Relaxed surfaces of Co20Al3B6 (Fm-3m)

Miller indices refer to the conventional cell with roughly a = 10.5 Å. A slab's termination, or an adsorbate's site, needn't be the most stable one. Unless it was free, the lattice is the bulk crystal's, which may come from another functional.

A (100) slab (6 Al, 12 B and 40 Co atoms, net moment 52.4 μB), relaxed in r2SCAN with the first 29 atoms held:
58
Lattice="7.3526 0 0 0 7.3526 0 0 0 23.8741" pbc="T T F"
B 0 0 6.235
Al 3.676 0 6.315
Al 0 3.676 6.315
B 3.676 3.676 6.579
Co 1.312 1.312 6.809
Co 6.041 1.312 6.809
Co 1.312 6.041 6.809
Co 6.041 6.041 6.809
Co 3.676 1.967 7.435
Co 1.967 3.676 7.435
Co 5.385 3.676 7.435
Co 3.676 5.385 7.435
Al 0 0 8.627
Co 2.529 0 8.627
Co 4.824 0 8.627
B 2.027 2.027 8.627
B 5.325 2.027 8.627
Co 0 2.529 8.627
Co 0 4.824 8.627
B 2.027 5.325 8.627
B 5.325 5.325 8.627
Co 3.676 1.947 9.85
Co 1.947 3.676 9.85
Co 5.405 3.676 9.85
Co 3.676 5.405 9.85
Co 1.264 1.264 10.415
Co 6.088 1.264 10.415
Co 1.264 6.088 10.415
Co 6.088 6.088 10.415
B 3.676 3.676 10.958
Al 3.676 0 11.204
Al 0 3.676 11.204
B 0 0 11.526
Co 2.415 2.415 12.045
Co 4.937 2.415 12.045
Co 2.415 4.937 12.045
Co 4.937 4.937 12.045
Co 1.739 0 12.624
Co 5.614 0 12.624
Co 0 1.739 12.624
Co 0 5.614 12.624
B 1.615 1.615 13.809
B 5.737 1.615 13.809
Al 3.676 3.676 13.788
B 1.615 5.737 13.809
B 5.737 5.737 13.809
Co 3.676 1.154 13.872
Co 1.154 3.676 13.872
Co 6.198 3.676 13.872
Co 3.676 6.198 13.872
Co 1.8 0 15.122
Co 5.552 0 15.122
Co 0 1.8 15.122
Co 0 5.552 15.122
Co 2.441 2.441 15.523
Co 4.911 2.441 15.523
Co 2.441 4.911 15.523
Co 4.911 4.911 15.523

A (100) slab with CH3 added as an adsorbate (6 Al, 12 B, 1 C, 40 Co and 3 H atoms, net moment 54.9 μB), relaxed in r2SCAN with the first 29 atoms held:
62
Lattice="7.3526 0 0 0 7.3526 0 0 0 23.8741" pbc="T T F"
Co 2.44 2.44 5.865
Co 4.913 2.44 5.865
Co 2.44 4.913 5.865
Co 4.913 4.913 5.865
Co 1.8 0 6.268
Co 5.552 0 6.268
Co 0 1.8 6.268
Co 0 5.552 6.268
Co 3.676 1.154 7.514
Co 1.154 3.676 7.514
Co 6.199 3.676 7.514
Co 3.676 6.199 7.514
B 1.613 1.613 7.577
B 5.739 1.613 7.577
Al 3.676 3.676 7.599
B 1.613 5.739 7.577
B 5.739 5.739 7.577
Co 1.729 0 8.771
Co 5.623 0 8.771
Co 0 1.729 8.771
Co 0 5.623 8.771
Co 2.412 2.412 9.336
Co 4.941 2.412 9.336
Co 2.412 4.941 9.336
Co 4.941 4.941 9.336
B 0 0 9.88
Al 3.676 0 10.147
Al 0 3.676 10.147
B 3.676 3.676 10.415
Co 1.257 1.256 10.974
Co 6.096 1.256 10.974
Co 1.256 6.096 10.974
Co 6.097 6.096 10.974
Co 3.676 1.948 11.538
Co 1.947 3.676 11.535
Co 5.404 3.676 11.538
Co 3.676 5.405 11.535
Co 2.534 0 12.746
Co 4.82 0 12.744
Co 0 2.533 12.744
Co 0 4.819 12.746
B 1.989 1.989 12.753
B 5.364 1.989 12.754
B 1.99 5.363 12.752
B 5.363 5.363 12.753
Al 0 0 12.867
Co 3.677 2.028 13.96
Co 2.026 3.676 13.952
Co 5.324 3.676 13.96
Co 3.677 5.327 13.952
Co 1.32 1.316 14.59
Co 6.034 1.319 14.591
Co 1.317 6.036 14.589
Co 6.037 6.033 14.59
Al 0.005 3.668 15.054
Al 3.685 7.348 15.054
B 7.352 0.001 15.183
B 3.666 3.687 15.234
C 3.661 3.691 16.815
H 3.396 2.711 17.221
H 4.642 3.957 17.221
H 2.94 4.412 17.211

A (100) slab (6 Al, 12 B and 40 Co atoms, net moment 52.3 μB), relaxed in r2SCAN with the first 29 atoms held:
58
Lattice="7.3526 0 0 0 7.3526 0 0 0 23.8741" pbc="T T F"
Co 2.44 2.44 5.865
Co 4.913 2.44 5.865
Co 2.44 4.913 5.865
Co 4.913 4.913 5.865
Co 1.8 0 6.268
Co 5.552 0 6.268
Co 0 1.8 6.268
Co 0 5.552 6.268
Co 3.676 1.154 7.514
Co 1.154 3.676 7.514
Co 6.199 3.676 7.514
Co 3.676 6.199 7.514
B 1.613 1.613 7.577
B 5.739 1.613 7.577
Al 3.676 3.676 7.599
B 1.613 5.739 7.577
B 5.739 5.739 7.577
Co 1.729 0 8.771
Co 5.623 0 8.771
Co 0 1.729 8.771
Co 0 5.623 8.771
Co 2.412 2.412 9.336
Co 4.941 2.412 9.336
Co 2.412 4.941 9.336
Co 4.941 4.941 9.336
B 0 0 9.88
Al 3.676 0 10.147
Al 0 3.676 10.147
B 3.676 3.676 10.415
Co 1.257 1.257 10.982
Co 6.095 1.257 10.982
Co 1.257 6.096 10.982
Co 6.095 6.096 10.982
Co 3.676 1.944 11.52
Co 1.944 3.676 11.519
Co 5.408 3.677 11.52
Co 3.676 5.408 11.519
Co 2.525 0 12.739
Co 4.827 0 12.739
Co 0 2.526 12.739
Co 0 4.827 12.739
B 2.01 2.011 12.769
B 5.342 2.011 12.769
B 2.01 5.343 12.769
B 5.342 5.343 12.769
Al 0 0 12.876
Co 3.676 1.968 13.937
Co 1.966 3.677 13.937
Co 5.385 3.677 13.937
Co 3.676 5.387 13.937
Co 1.314 1.314 14.598
Co 6.037 1.315 14.597
Co 1.314 6.039 14.598
Co 6.038 6.038 14.598
B 3.675 3.677 14.791
Al 3.677 0.001 15.062
Al -0.001 3.675 15.062
B 7.352 0.001 15.192
